Relaxed crystal structures

PbHg2O4 (C2/m), relaxed in r2SCAN:
{"group": "C2/m", "cell": {"a": 12.587, "b": 3.497, "c": 5.396, "beta": 112.52}, "sites": [["Pb", "2a", 0, 0, 0], ["Hg", "4i", 0.3067, 0, 0.2897], ["O", "4i", 0.1546, 0, 0.3459], ["O", "4i", 0.4436, 0, 0.179]]}

PbHg2O4 (Pbam), relaxed in r2SCAN:
{"group": "Pbam", "cell": {"a": 6.016, "b": 10.029, "c": 3.378}, "sites": [["Pb", "2a", 0, 0, 0], ["Hg", "4h", 0.0712, 0.327, 0.5], ["O", "4h", 0.2414, 0.02, 0.5], ["O", "4g", 0.4116, 0.2933, 0]]}
